Relaxed structures: amorphous Zr0.6Ca0.4O1.6 on 4H-SiC

The learned potential PET-MAD made the insulator by melting and quenching. DFT then relaxed each cell, the stacks only partly.

A periodic stack with two interfaces, and hydrogen caps where the channel is cut (C120Ca15H24O71Si120Zr22), relaxed in r2SCAN:
372
Lattice="9.2284 5.328 0 -9.2284 5.328 0 0 0 44.6859" pbc="T T T"
Si -3.082 5.296 0.015
Si -0.017 5.31 0.014
Si 3.07 5.314 0.05
Si 6.161 5.326 0.008
Si -1.543 7.958 0.002
Si 4.598 7.974 0.007
C 0.01 1.772 0.59
C -4.618 4.417 0.624
C -1.542 4.42 0.637
C 1.53 4.446 0.634
C 4.624 4.42 0.598
C -6.156 7.092 0.558
C -3.088 7.087 0.598
C -0.001 7.09 0.622
C 3.06 7.101 0.625
C 6.147 7.102 0.615
C -1.541 9.752 0.602
C 1.527 9.763 0.609
Si -3.077 1.777 2.511
Si 0.006 1.775 2.494
Si -4.614 4.434 2.515
Si -1.537 4.434 2.517
Si 1.535 4.439 2.517
Si 4.619 4.432 2.503
Si -6.153 7.102 2.48
Si -3.08 7.102 2.5
Si 0.003 7.1 2.512
Si 3.07 7.105 2.516
Si -1.538 9.765 2.508
Si 1.535 9.769 2.507
C -1.538 0.888 3.142
C 1.538 0.888 3.142
C -6.152 3.552 3.142
C -3.076 3.552 3.142
C 0 3.552 3.142
C 3.076 3.552 3.142
C 6.152 3.552 3.142
C -4.614 6.216 3.142
C -1.538 6.216 3.142
C 1.538 6.216 3.142
C 4.614 6.216 3.142
C 0 8.88 3.142
Si -1.538 0.888 5.036
Si 1.538 0.888 5.036
Si -6.152 3.552 5.036
Si -3.076 3.552 5.036
Si 0 3.552 5.036
Si 3.076 3.552 5.036
Si 6.152 3.552 5.036
Si -4.614 6.216 5.036
Si -1.538 6.216 5.036
Si 1.538 6.216 5.036
Si 4.614 6.216 5.036
Si 0 8.88 5.036
C -3.076 1.776 5.666
C 0 1.776 5.666
C 3.076 1.776 5.666
C -7.69 4.44 5.666
C -4.614 4.44 5.666
C -1.538 4.44 5.666
C 1.538 4.44 5.666
C 4.614 4.44 5.666
C 7.69 4.44 5.666
C -3.076 7.104 5.666
C 0 7.104 5.666
C 3.076 7.104 5.666
Si -3.076 1.776 7.554
Si 0 1.776 7.554
Si 3.076 1.776 7.554
Si -7.69 4.44 7.554
Si -4.614 4.44 7.554
Si -1.538 4.44 7.554
Si 1.538 4.44 7.554
Si 4.614 4.44 7.554
Si 7.69 4.44 7.554
Si -3.076 7.104 7.554
Si 0 7.104 7.554
Si 3.076 7.104 7.554
C 0 0 8.178
C -4.614 2.664 8.178
C -1.538 2.664 8.178
C 1.538 2.664 8.178
C 4.614 2.664 8.178
C -6.152 5.328 8.178
C -3.076 5.328 8.178
C 0 5.328 8.178
C 3.076 5.328 8.178
C 6.152 5.328 8.178
C -1.538 7.992 8.178
C 1.538 7.992 8.178
Si 0 0 10.071
Si -4.614 2.664 10.071
Si -1.538 2.664 10.071
Si 1.538 2.664 10.071
Si 4.614 2.664 10.071
Si -6.152 5.328 10.071
Si -3.076 5.328 10.071
Si 0 5.328 10.071
Si 3.076 5.328 10.071
Si 6.152 5.328 10.071
Si -1.538 7.992 10.071
Si 1.538 7.992 10.071
C -3.076 1.776 10.702
C 0 1.776 10.702
C 3.076 1.776 10.702
C -7.69 4.44 10.702
C -4.614 4.44 10.702
C -1.538 4.44 10.702
C 1.538 4.44 10.702
C 4.614 4.44 10.702
C 7.69 4.44 10.702
C -3.076 7.104 10.702
C 0 7.104 10.702
C 3.076 7.104 10.702
H -3.076 1.776 11.772
H 0 1.776 11.772
H 3.076 1.776 11.772
H -7.69 4.44 11.772
H -4.614 4.44 11.772
H -1.538 4.44 11.772
H 1.538 4.44 11.772
H 4.614 4.44 11.772
H 7.69 4.44 11.772
H -3.076 7.104 11.772
H 0 7.104 11.772
H 3.076 7.104 11.772
H -3.076 1.776 15.632
H 0 1.776 15.632
H 3.076 1.776 15.632
H -7.69 4.44 15.632
H -4.614 4.44 15.632
H -1.538 4.44 15.632
H 1.538 4.44 15.632
H 4.614 4.44 15.632
H 7.69 4.44 15.632
H -3.076 7.104 15.632
H 0 7.104 15.632
H 3.076 7.104 15.632
C -3.076 1.776 16.702
C 0 1.776 16.702
C 3.076 1.776 16.702
C -7.69 4.44 16.702
C -4.614 4.44 16.702
C -1.538 4.44 16.702
C 1.538 4.44 16.702
C 4.614 4.44 16.702
C 7.69 4.44 16.702
C -3.076 7.104 16.702
C 0 7.104 16.702
C 3.076 7.104 16.702
Si 0 0 17.333
Si -4.614 2.664 17.333
Si -1.538 2.664 17.333
Si 1.538 2.664 17.333
Si 4.614 2.664 17.333
Si -6.152 5.328 17.333
Si -3.076 5.328 17.333
Si 0 5.328 17.333
Si 3.076 5.328 17.333
Si 6.152 5.328 17.333
Si -1.538 7.992 17.333
Si 1.538 7.992 17.333
C 0 0 19.227
C -4.614 2.664 19.227
C -1.538 2.664 19.227
C 1.538 2.664 19.227
C 4.614 2.664 19.227
C -6.152 5.328 19.227
C -3.076 5.328 19.227
C 0 5.328 19.227
C 3.076 5.328 19.227
C 6.152 5.328 19.227
C -1.538 7.992 19.227
C 1.538 7.992 19.227
Si -3.076 1.776 19.85
Si 0 1.776 19.85
Si 3.076 1.776 19.85
Si -7.69 4.44 19.85
Si -4.614 4.44 19.85
Si -1.538 4.44 19.85
Si 1.538 4.44 19.85
Si 4.614 4.44 19.85
Si 7.69 4.44 19.85
Si -3.076 7.104 19.85
Si 0 7.104 19.85
Si 3.076 7.104 19.85
C -3.076 1.776 21.738
C 0 1.776 21.738
C 3.076 1.776 21.738
C -7.69 4.44 21.738
C -4.614 4.44 21.738
C -1.538 4.44 21.738
C 1.538 4.44 21.738
C 4.614 4.44 21.738
C 7.69 4.44 21.738
C -3.076 7.104 21.738
C 0 7.104 21.738
C 3.076 7.104 21.738
Si -1.538 0.888 22.369
Si 1.538 0.888 22.369
Si -6.152 3.552 22.369
Si -3.076 3.552 22.369
Si 0 3.552 22.369
Si 3.076 3.552 22.369
Si 6.152 3.552 22.369
Si -4.614 6.216 22.369
Si -1.538 6.216 22.369
Si 1.538 6.216 22.369
Si 4.614 6.216 22.369
Si 0 8.88 22.369
C -1.538 0.888 24.262
C 1.538 0.888 24.262
C -6.152 3.552 24.262
C -3.076 3.552 24.262
C 0 3.552 24.262
C 3.076 3.552 24.262
C 6.152 3.552 24.262
C -4.614 6.216 24.262
C -1.538 6.216 24.262
C 1.538 6.216 24.262
C 4.614 6.216 24.262
C 0 8.88 24.262
Si 0.003 1.775 24.897
Si 3.074 1.775 24.898
Si -7.688 4.442 24.893
Si -4.614 4.441 24.896
Si -1.537 4.442 24.892
Si 1.539 4.438 24.898
Si 4.616 4.445 24.907
Si 7.69 4.44 24.891
Si -3.072 7.104 24.895
Si -0.003 7.105 24.891
Si 3.081 7.1 24.911
Si 6.148 7.104 24.912
C -3.084 1.788 26.82
C 0.008 1.775 26.79
C 3.075 1.783 26.791
C -7.681 4.448 26.782
C 1.538 4.439 26.797
C 7.691 4.448 26.782
C -4.609 4.455 26.791
C -1.532 4.45 26.782
C 4.62 4.457 26.811
C -3.067 7.114 26.793
C -0.004 7.115 26.781
C 3.086 7.1 26.819
Si -1.53 2.666 27.408
Si 1.54 2.665 27.431
Si 4.61 2.676 27.402
Si -6.143 5.334 27.415
Si -3.07 5.333 27.397
Si 0.009 5.34 27.39
Si 3.068 5.315 27.447
Si 6.17 5.338 27.444
Si -1.533 8.016 27.414
Si 1.545 7.999 27.399
Si 0.001 10.651 27.386
Si -4.621 2.697 27.461
O -1.484 2.742 29.026
O -4.576 7.976 29.028
O 1.471 7.976 29.02
O -0.012 10.628 29.045
O 1.566 2.641 29.089
O -4.68 2.807 29.102
O 3.02 5.212 29.101
O -6.164 5.32 29.07
O 6.265 5.336 29.095
O -3.049 5.35 29.07
O 0.02 5.377 29.06
O -1.53 8.067 29.096
Zr -3.308 7.141 30.314
Zr -1.418 4.241 30.35
Zr -7.724 6.065 30.383
Ca 4.576 6.282 30.447
Zr 0.213 7.2 30.358
Zr 2.064 4.162 30.646
Zr 7.669 4.826 30.576
Zr -4.961 4.232 30.696
O -1.5 6.247 31.183
O -2.993 3.834 31.386
O -0.202 0.719 31.496
O 2.269 2.254 31.488
O 0.203 3.921 31.476
O -6.89 4.604 31.505
O -4.485 6.119 31.49
O 1.534 6.213 31.543
O -0.214 8.745 31.538
O -2.872 8.696 31.55
O 6.386 5.929 31.901
O 4.114 7.957 31.942
O 3.662 4.377 32.013
Ca 2.227 8.002 32.933
Ca -3.198 2.623 33.196
Zr 5.541 4.573 33.184
Zr 3.027 2.389 33.341
Ca -2.018 7.163 33.319
Ca 0.167 10.189 33.339
Ca 0.448 5.111 33.428
O -1.706 4.915 34.133
O -6.943 5.993 34.066
O -4.331 8.074 34.053
O -1.937 9.422 34.231
O 0.214 7.529 34.313
O 1.841 3.562 34.361
O 4.929 6.059 34.452
O 3.216 8.692 35.242
O -2.975 2.8 35.663
O 0.46 10.197 35.772
Zr -6.76 5.157 35.914
Zr -2.131 4.66 36.027
Zr 4.234 7.124 36.034
Zr -0.599 8.387 36.005
O -2.052 6.846 36.22
Ca -3.801 8.251 36.34
Ca -1.258 1.145 36.369
Ca 1.823 3.752 36.59
O 2.915 5.765 36.632
O -5.52 6.7 36.597
O -0.492 4.205 36.976
O 7.248 4.379 37.105
O 0.764 1.772 37.584
O 0.247 7.904 37.763
O -6.597 4.73 37.926
O -3.382 4.859 37.885
O 4.634 7.261 38.06
O -1.877 1.956 38.359
Zr -5.071 5.966 38.516
Ca 2.081 6.621 38.65
O -3.907 7.749 38.626
Ca -1.662 6.782 38.679
Ca 0.516 10.206 38.733
Zr -0.078 3.027 38.895
Ca 6.182 5.133 38.949
Zr -3.37 3.13 39.137
O 1.345 4.403 39.221
O -1.619 4.16 40.102
O -4.764 4.243 40.193
O -5.854 6.832 40.241
O 0.03 1.703 40.486
O 4.58 4.504 40.535
O -1.33 9.832 40.54
O -0.12 6.741 40.714
O -2.74 6.79 40.715
O 6.076 6.905 40.678
O 1.477 9.53 40.743
O 3.067 6.995 40.805
Zr -4.346 7.893 40.95
Zr -6.04 3.577 41.626
Ca 1.546 4.803 41.563
Zr -0.141 8.512 41.649
Zr -1.437 1.053 41.715
Zr -1.661 5.451 41.696
Ca 1.785 1.101 41.757
Zr 4.54 6.045 41.827
O -4.6 7.961 42.949
O -1.518 2.575 43.026
O 1.556 2.864 42.998
O -6.125 5.122 43.031
O -0.097 5.275 43.05
O 9.149 5.302 42.986
O 6.196 5.445 43.024
O -1.463 7.894 43.048
O 4.482 7.89 43.025
O 1.489 8.072 43.01
O -3.046 5.209 43.072
O 3.13 5.318 43.094
Si 1.54 2.703 44.611
Si -4.615 7.97 44.597
Si -1.534 2.656 44.67
Si -6.145 5.293 44.675
Si 1.521 7.987 44.668
Si -0.008 10.648 44.672

A periodic stack with two interfaces, and hydrogen caps where the channel is cut (C120Ca15H24O71Si120Zr22), relaxed in r2SCAN:
372
Lattice="9.2284 5.328 0 -9.2284 5.328 0 0 0 44.4168" pbc="T T T"
Si -4.638 2.687 0.04
Si -1.523 2.695 0.004
Si 1.556 2.713 -0.003
Si -6.173 5.368 0.034
Si -1.542 8.001 0.004
Si 4.632 2.697 0.056
Si 6.161 5.34 0.061
C -3.076 1.801 0.612
C 0.013 1.809 0.609
C 3.083 1.808 0.634
C 7.686 4.449 0.649
C -7.714 4.471 0.576
C -4.647 4.457 0.64
C -1.562 4.465 0.597
C 1.543 4.483 0.59
C 4.615 4.467 0.638
C -3.08 7.101 0.617
C 0.001 7.126 0.588
C 3.066 7.127 0.621
Si -3.076 1.78 2.517
Si 0.005 1.781 2.507
Si 3.077 1.78 2.525
Si -4.62 4.441 2.525
Si -1.542 4.446 2.498
Si 4.613 4.445 2.526
Si 1.539 4.45 2.495
Si -3.074 7.098 2.514
Si 0.003 7.107 2.488
Si 3.069 7.106 2.507
Si -1.536 9.767 2.525
Si 1.532 9.77 2.493
C -1.538 0.888 3.142
C 1.538 0.888 3.142
C -6.152 3.552 3.142
C -3.076 3.552 3.142
C 0 3.552 3.142
C 3.076 3.552 3.142
C 6.152 3.552 3.142
C -4.614 6.216 3.142
C -1.538 6.216 3.142
C 1.538 6.216 3.142
C 4.614 6.216 3.142
C 0 8.88 3.142
Si -1.538 0.888 5.036
Si 1.538 0.888 5.036
Si -6.152 3.552 5.036
Si -3.076 3.552 5.036
Si 0 3.552 5.036
Si 3.076 3.552 5.036
Si 6.152 3.552 5.036
Si -4.614 6.216 5.036
Si -1.538 6.216 5.036
Si 1.538 6.216 5.036
Si 4.614 6.216 5.036
Si 0 8.88 5.036
C -3.076 1.776 5.666
C 0 1.776 5.666
C 3.076 1.776 5.666
C -7.69 4.44 5.666
C -4.614 4.44 5.666
C -1.538 4.44 5.666
C 1.538 4.44 5.666
C 4.614 4.44 5.666
C 7.69 4.44 5.666
C -3.076 7.104 5.666
C 0 7.104 5.666
C 3.076 7.104 5.666
Si -3.076 1.776 7.554
Si 0 1.776 7.554
Si 3.076 1.776 7.554
Si -7.69 4.44 7.554
Si -4.614 4.44 7.554
Si -1.538 4.44 7.554
Si 1.538 4.44 7.554
Si 4.614 4.44 7.554
Si 7.69 4.44 7.554
Si -3.076 7.104 7.554
Si 0 7.104 7.554
Si 3.076 7.104 7.554
C 0 0 8.178
C -4.614 2.664 8.178
C -1.538 2.664 8.178
C 1.538 2.664 8.178
C 4.614 2.664 8.178
C -6.152 5.328 8.178
C -3.076 5.328 8.178
C 0 5.328 8.178
C 3.076 5.328 8.178
C 6.152 5.328 8.178
C -1.538 7.992 8.178
C 1.538 7.992 8.178
Si 0 0 10.071
Si -4.614 2.664 10.071
Si -1.538 2.664 10.071
Si 1.538 2.664 10.071
Si 4.614 2.664 10.071
Si -6.152 5.328 10.071
Si -3.076 5.328 10.071
Si 0 5.328 10.071
Si 3.076 5.328 10.071
Si 6.152 5.328 10.071
Si -1.538 7.992 10.071
Si 1.538 7.992 10.071
C -3.076 1.776 10.702
C 0 1.776 10.702
C 3.076 1.776 10.702
C -7.69 4.44 10.702
C -4.614 4.44 10.702
C -1.538 4.44 10.702
C 1.538 4.44 10.702
C 4.614 4.44 10.702
C 7.69 4.44 10.702
C -3.076 7.104 10.702
C 0 7.104 10.702
C 3.076 7.104 10.702
H -3.076 1.776 11.772
H 0 1.776 11.772
H 3.076 1.776 11.772
H -7.69 4.44 11.772
H -4.614 4.44 11.772
H -1.538 4.44 11.772
H 1.538 4.44 11.772
H 4.614 4.44 11.772
H 7.69 4.44 11.772
H -3.076 7.104 11.772
H 0 7.104 11.772
H 3.076 7.104 11.772
H -3.076 1.776 15.632
H 0 1.776 15.632
H 3.076 1.776 15.632
H -7.69 4.44 15.632
H -4.614 4.44 15.632
H -1.538 4.44 15.632
H 1.538 4.44 15.632
H 4.614 4.44 15.632
H 7.69 4.44 15.632
H -3.076 7.104 15.632
H 0 7.104 15.632
H 3.076 7.104 15.632
C -3.076 1.776 16.702
C 0 1.776 16.702
C 3.076 1.776 16.702
C -7.69 4.44 16.702
C -4.614 4.44 16.702
C -1.538 4.44 16.702
C 1.538 4.44 16.702
C 4.614 4.44 16.702
C 7.69 4.44 16.702
C -3.076 7.104 16.702
C 0 7.104 16.702
C 3.076 7.104 16.702
Si 0 0 17.333
Si -4.614 2.664 17.333
Si -1.538 2.664 17.333
Si 1.538 2.664 17.333
Si 4.614 2.664 17.333
Si -6.152 5.328 17.333
Si -3.076 5.328 17.333
Si 0 5.328 17.333
Si 3.076 5.328 17.333
Si 6.152 5.328 17.333
Si -1.538 7.992 17.333
Si 1.538 7.992 17.333
C 0 0 19.227
C -4.614 2.664 19.227
C -1.538 2.664 19.227
C 1.538 2.664 19.227
C 4.614 2.664 19.227
C -6.152 5.328 19.227
C -3.076 5.328 19.227
C 0 5.328 19.227
C 3.076 5.328 19.227
C 6.152 5.328 19.227
C -1.538 7.992 19.227
C 1.538 7.992 19.227
Si -3.076 1.776 19.85
Si 0 1.776 19.85
Si 3.076 1.776 19.85
Si -7.69 4.44 19.85
Si -4.614 4.44 19.85
Si -1.538 4.44 19.85
Si 1.538 4.44 19.85
Si 4.614 4.44 19.85
Si 7.69 4.44 19.85
Si -3.076 7.104 19.85
Si 0 7.104 19.85
Si 3.076 7.104 19.85
C -3.076 1.776 21.738
C 0 1.776 21.738
C 3.076 1.776 21.738
C -7.69 4.44 21.738
C -4.614 4.44 21.738
C -1.538 4.44 21.738
C 1.538 4.44 21.738
C 4.614 4.44 21.738
C 7.69 4.44 21.738
C -3.076 7.104 21.738
C 0 7.104 21.738
C 3.076 7.104 21.738
Si -1.538 0.888 22.369
Si 1.538 0.888 22.369
Si -6.152 3.552 22.369
Si -3.076 3.552 22.369
Si 0 3.552 22.369
Si 3.076 3.552 22.369
Si 6.152 3.552 22.369
Si -4.614 6.216 22.369
Si -1.538 6.216 22.369
Si 1.538 6.216 22.369
Si 4.614 6.216 22.369
Si 0 8.88 22.369
C -1.538 0.888 24.262
C 1.538 0.888 24.262
C -6.152 3.552 24.262
C -3.076 3.552 24.262
C 0 3.552 24.262
C 3.076 3.552 24.262
C 6.152 3.552 24.262
C -4.614 6.216 24.262
C -1.538 6.216 24.262
C 1.538 6.216 24.262
C 4.614 6.216 24.262
C 0 8.88 24.262
Si -0.003 1.765 24.905
Si -4.61 4.444 24.879
Si -1.529 4.423 24.907
Si 1.54 4.431 24.898
Si 4.611 4.432 24.876
Si -6.159 7.097 24.912
Si -3.074 7.109 24.9
Si 0.006 7.106 24.9
Si 3.077 7.102 24.879
Si 6.156 7.095 24.875
Si -1.539 9.759 24.899
Si 1.537 9.768 24.931
C 4.602 4.406 26.739
C 6.151 7.059 26.747
C -0.018 1.726 26.788
C -4.586 4.438 26.756
C -1.509 4.387 26.819
C 1.548 4.412 26.784
C -6.174 7.074 26.805
C -3.067 7.104 26.8
C 0.027 7.097 26.8
C 3.098 7.093 26.766
C -1.546 9.726 26.795
C 1.542 9.751 26.891
Si -4.575 2.658 27.311
Si -1.555 2.57 27.448
Si 4.579 2.648 27.421
Si -3.03 5.324 27.36
Si 0.034 5.311 27.406
Si 3.092 5.301 27.359
Si 6.12 5.273 27.364
Si -1.518 7.958 27.441
Si 1.588 7.952 27.445
Si 1.493 2.624 27.459
Si -6.106 5.314 27.46
Si 9.18 5.3 27.47
O -4.518 2.716 28.968
O 4.484 2.7 29.029
O 6.076 5.226 29
O -2.963 5.363 28.996
O 0.086 5.433 29.037
O 3.164 5.382 29.004
O -1.649 2.33 29.085
O 1.329 2.636 29.065
O -5.939 5.221 29.102
O 8.979 5.26 29.127
O 1.713 7.837 29.146
O -1.409 7.882 29.128
Zr -4.226 4.535 30.272
Zr 3.742 6.84 30.314
Zr 0.118 7.154 30.307
Ca 2.843 3.473 30.365
Ca -0.545 3.772 30.447
Zr 7.36 5.923 30.377
Ca -7.705 4.996 30.523
Ca -3.248 7.87 30.536
O -5.62 3.289 31.356
O -2.724 3.668 31.401
O 5.449 6.535 31.434
O -4.102 6.04 31.557
O 6.693 4.371 31.669
O 2.892 5.557 31.718
O -0.071 5.738 31.686
O 0.539 8.571 31.702
O -0.463 0.924 31.908
O 1.148 3.256 31.94
O 4.299 3.088 32.291
O -6.868 5.855 32.492
Zr 4.832 4.969 32.842
Zr -3.631 2.954 33.056
Zr 1.329 4.958 33.066
Zr 0.911 1.685 33.319
Zr -5.012 6.521 33.28
Ca 2.384 8.412 33.259
Ca -0.969 9.618 33.272
O 4.245 6.928 33.698
O -4.693 4.507 33.934
O 0.985 6.725 34.065
O 3.086 4.603 34.274
O 6.14 4.747 34.405
O 0.746 3.503 34.514
O -2.402 2.831 34.551
O 0.178 0.401 34.714
O -3.588 7.026 34.749
O 2.709 1.684 34.774
Ca -2.971 4.846 35.612
Ca 3.763 6.319 35.741
Zr 2.387 3.381 35.856
O -1.004 8.475 35.861
Zr -3.118 8.636 35.873
Zr 0.426 7.03 35.965
Ca -1.419 1.419 36.053
O 2.223 8.108 36.106
Ca -6.991 5.077 36.154
O -1.009 5.587 36.34
O 4.243 3.983 36.53
O 1.654 5.266 36.865
O 0.751 2.652 37.314
O 6.89 4.896 37.326
O -4.383 4.694 37.471
O -1.91 3.231 37.609
O -6.145 6.834 37.634
Zr -0.164 4.477 37.766
O 4.664 6.973 37.812
O -3.064 7.601 37.774
O -8.474 4.96 38.02
O 0.25 7.423 38.085
Zr -0.886 9.071 38.156
Ca 2.448 7.252 38.488
Zr -3.596 3.163 38.623
Ca 4.849 4.721 38.561
Zr -4.415 6.422 38.605
Zr 1.389 1.459 38.859
O -0.204 4.78 39.67
O -3.585 5.014 39.971
O 3.169 5.673 39.99
O 2.102 2.9 40.109
O -0.137 1.044 40.191
O -6.204 5.727 40.233
O 3.682 8.264 40.246
O -1.301 8.957 40.18
O -4.338 7.862 40.272
O 5.888 5.305 40.484
O -2.948 2.516 40.569
Ca 1.477 4.802 41.254
Zr 4.353 6.483 41.313
Ca 0.746 9.42 41.289
Zr -1.635 1.136 41.437
Ca -1.662 4.583 41.354
Zr -2.933 8.805 41.448
Zr 3.157 2.031 41.531
Zr -4.861 4.392 41.461
O -3.331 5.218 42.743
O -0.081 5.308 42.746
O 3.24 5.451 42.738
O 1.599 8.069 42.71
O -4.681 2.742 42.79
O -1.488 2.655 42.771
O 1.725 2.763 42.773
O 4.678 2.763 42.806
O 6.183 5.339 42.803
O 8.993 5.427 42.761
O -6.126 5.486 42.762
O -1.664 8.059 42.786
Si 1.537 8.012 44.319
Si -0.041 0.035 44.399
Si -3.126 5.324 44.389
Si -0.02 5.357 44.354
Si 3.095 5.372 44.393
